Relaxed surfaces of Zn2Ni2GaAu3 (P4/mmm)

Miller indices refer to the conventional cell with roughly a = 4.1 Å, c = 26.7 Å. A slab's termination, or an adsorbate's site, needn't be the most stable one. Unless it was free, the lattice is the bulk crystal's, which may come from another functional.

A (001) slab with H added as an adsorbate (Au48Ga16HNi32Zn32), relaxed in r2SCAN with the first 56 atoms held:
129
Lattice="8.1679 0 0 0 8.1679 0 0 0 39.3034" pbc="T T F"
Au 2.042 0 5.892
Au 6.126 0 5.892
Au 0 2.042 5.892
Au 4.084 2.042 5.892
Au 2.042 4.084 5.892
Au 6.126 4.084 5.892
Au 0 6.126 5.892
Au 4.084 6.126 5.892
Zn 0 0 7.742
Zn 4.084 0 7.742
Zn 0 4.084 7.742
Zn 4.084 4.084 7.742
Au 2.042 2.042 7.871
Au 6.126 2.042 7.871
Au 2.042 6.126 7.871
Au 6.126 6.126 7.871
Au 2.042 0 9.839
Au 6.126 0 9.839
Au 0 2.042 9.839
Au 4.084 2.042 9.839
Au 2.042 4.084 9.839
Au 6.126 4.084 9.839
Au 0 6.126 9.839
Au 4.084 6.126 9.839
Au 2.042 2.042 11.822
Au 6.126 2.042 11.822
Au 2.042 6.126 11.822
Au 6.126 6.126 11.822
Zn 0 0 11.89
Zn 4.084 0 11.89
Zn 0 4.084 11.89
Zn 4.084 4.084 11.89
Au 2.042 0 13.818
Au 6.126 0 13.818
Au 0 2.042 13.818
Au 4.084 2.042 13.818
Au 2.042 4.084 13.818
Au 6.126 4.084 13.818
Au 0 6.126 13.818
Au 4.084 6.126 13.818
Au 0 0 16.022
Au 4.084 0 16.022
Au 2.042 2.042 15.954
Au 6.126 2.042 15.954
Au 0 4.084 16.022
Au 4.084 4.084 16.022
Au 2.042 6.126 15.954
Au 6.126 6.126 15.954
Zn 2.042 0 17.78
Zn 6.126 0 17.78
Zn 0 2.042 17.78
Zn 4.084 2.042 17.78
Zn 2.042 4.084 17.78
Zn 6.126 4.084 17.78
Zn 0 6.126 17.78
Zn 4.084 6.126 17.78
Ni 0.001 0.001 19.259
Ni 2.041 2.041 19.256
Ni 6.124 2.043 19.261
Ni 4.083 4.083 19.263
Ni 8.166 4.086 19.263
Ni 2.043 6.124 19.261
Ni 6.126 6.126 19.261
Ni 4.086 8.166 19.263
Ga 2.043 -0.001 20.619
Ga 6.128 0 20.621
Ga -0.001 2.043 20.619
Ga 4.081 2.04 20.621
Ga 2.04 4.081 20.621
Ga 6.124 4.084 20.621
Ga 0 6.128 20.621
Ga 4.084 6.124 20.621
Ni 0.005 0.005 22.011
Ni 2.038 2.038 22.014
Ni 6.123 2.042 22.015
Ni 4.081 4.081 22.014
Ni 8.165 4.087 22.013
Ni 2.042 6.123 22.015
Ni 6.127 6.127 22.017
Ni 4.087 8.165 22.013
Zn 6.132 0.001 23.44
Zn 4.078 2.039 23.44
Zn 8.164 2.046 23.441
Zn 2.039 4.078 23.44
Zn 6.124 4.083 23.441
Zn 0.001 6.132 23.44
Zn 4.083 6.124 23.441
Zn 2.046 8.164 23.441
Ni 0.009 0.009 24.88
Ni 4.092 0.001 24.869
Ni 2.033 2.033 24.883
Ni 6.118 2.039 24.874
Ni 0.001 4.092 24.869
Ni 4.079 4.079 24.868
Ni 2.039 6.118 24.874
Ni 6.129 6.129 24.872
Ga 6.138 0.002 26.262
Ga 4.072 2.038 26.261
Ga 8.156 2.053 26.258
Ga 2.038 4.072 26.261
Ga 6.127 4.08 26.25
Ga 0.002 6.138 26.262
Ga 4.08 6.127 26.25
Ga 2.053 8.156 26.258
Ni 0.02 0.02 27.622
Ni 2.022 2.022 27.621
Ni 6.107 2.043 27.607
Ni 4.087 4.087 27.579
Ni 8.165 4.103 27.6
Ni 2.043 6.107 27.607
Ni 6.12 6.12 27.581
Ni 4.103 8.165 27.6
Zn 8.165 2.049 29.116
Zn 4.056 2.05 29.125
Zn 2.05 4.056 29.125
Zn 6.116 4.094 29.114
Zn 4.094 6.116 29.114
Zn 8.155 6.148 29.125
Zn 2.049 8.165 29.116
Zn 6.148 8.155 29.125
Au 6.108 2.047 30.84
Au 8.161 4.099 30.848
Au 2.047 6.108 30.84
Au 4.099 8.161 30.848
Au 4.092 4.092 30.882
Au 6.115 6.115 30.884
Au 8.129 8.129 30.95
Au 2.082 2.082 30.965
H 1.018 1.018 31.9

A (001) slab with H added as an adsorbate (Au48Ga16HNi32Zn32), relaxed in r2SCAN with the first 72 atoms held:
129
Lattice="8.1679 0 0 0 8.1679 0 0 0 39.3034" pbc="T T F"
Au 0 0 5.911
Au 4.084 0 5.911
Au 2.042 2.042 5.911
Au 6.126 2.042 5.911
Au 0 4.084 5.911
Au 4.084 4.084 5.911
Au 2.042 6.126 5.911
Au 6.126 6.126 5.911
Zn 2.042 0 7.663
Zn 6.126 0 7.663
Zn 0 2.042 7.663
Zn 4.084 2.042 7.663
Zn 2.042 4.084 7.663
Zn 6.126 4.084 7.663
Zn 0 6.126 7.663
Zn 4.084 6.126 7.663
Ni 0 0 9.188
Ni 4.084 0 9.188
Ni 2.042 2.042 9.185
Ni 6.126 2.042 9.185
Ni 0 4.084 9.188
Ni 4.084 4.084 9.188
Ni 2.042 6.126 9.185
Ni 6.126 6.126 9.185
Ga 2.042 0 10.53
Ga 6.126 0 10.53
Ga 0 2.042 10.53
Ga 4.084 2.042 10.53
Ga 2.042 4.084 10.53
Ga 6.126 4.084 10.53
Ga 0 6.126 10.53
Ga 4.084 6.126 10.53
Ni 0 0 11.921
Ni 4.084 0 11.921
Ni 2.042 2.042 11.923
Ni 6.126 2.042 11.923
Ni 0 4.084 11.921
Ni 4.084 4.084 11.921
Ni 2.042 6.126 11.923
Ni 6.126 6.126 11.923
Zn 2.042 0 13.355
Zn 6.126 0 13.355
Zn 0 2.042 13.355
Zn 4.084 2.042 13.355
Zn 2.042 4.084 13.355
Zn 6.126 4.084 13.355
Zn 0 6.126 13.355
Zn 4.084 6.126 13.355
Ni 0 0 14.788
Ni 4.084 0 14.788
Ni 2.042 2.042 14.786
Ni 6.126 2.042 14.786
Ni 0 4.084 14.788
Ni 4.084 4.084 14.788
Ni 2.042 6.126 14.786
Ni 6.126 6.126 14.786
Ga 2.042 0 16.179
Ga 6.126 0 16.179
Ga 0 2.042 16.179
Ga 4.084 2.042 16.179
Ga 2.042 4.084 16.179
Ga 6.126 4.084 16.179
Ga 0 6.126 16.179
Ga 4.084 6.126 16.179
Ni 0 0 17.541
Ni 4.084 0 17.541
Ni 2.042 2.042 17.538
Ni 6.126 2.042 17.538
Ni 0 4.084 17.541
Ni 4.084 4.084 17.541
Ni 2.042 6.126 17.538
Ni 6.126 6.126 17.538
Zn 0 2.038 19.02
Zn 4.084 2.045 19.025
Zn 2.049 4.084 19.024
Zn 6.119 4.084 19.024
Zn 0 6.129 19.022
Zn 4.084 6.124 19.024
Zn 2.044 8.166 19.024
Zn 6.124 8.166 19.024
Au 4.084 0.003 20.797
Au 0 4.083 20.761
Au 4.084 4.08 20.805
Au 0 8.166 20.779
Au 2.061 2.035 20.853
Au 6.107 2.035 20.853
Au 2.053 6.128 20.853
Au 6.115 6.128 20.853
Au 0 2.031 22.903
Au 0 6.132 22.935
Au 2.069 0.007 23.011
Au 6.099 0.007 23.011
Au 2.061 4.07 22.971
Au 6.107 4.07 22.971
Au 4.084 6.13 23.013
Au 4.084 2.033 23.105
Zn 0 4.118 24.906
Zn 4.084 4.112 24.929
Zn 0 8.138 24.896
Au 1.871 2.073 25.009
Au 6.297 2.073 25.009
Au 2 6.09 24.986
Au 6.168 6.09 24.986
Zn 4.084 8.125 24.951
Au 4.084 2.044 26.797
Au 2.045 4.077 27.03
Au 6.122 4.077 27.03
Au 0 6.12 27.029
Au 4.084 6.117 26.984
Au 2.039 8.164 26.955
Au 6.129 8.164 26.955
Au 0 2.026 27.187
Zn 4.084 0.002 28.825
Zn 4.084 4.046 28.817
Zn 0 4.089 28.833
Zn 0 8.128 28.844
Au 2.219 1.982 29.087
Au 5.949 1.982 29.087
Au 2.052 6.149 29.086
Au 6.116 6.149 29.086
Au 0 2.613 30.938
Au 2.648 4.078 30.983
Au 5.52 4.078 30.983
Au 0 5.462 30.991
Au 4.084 6.654 30.993
Au 1.403 8.163 30.999
Au 6.765 8.163 30.999
Au 4.084 1.348 31.182
H 4.084 0.972 32.742
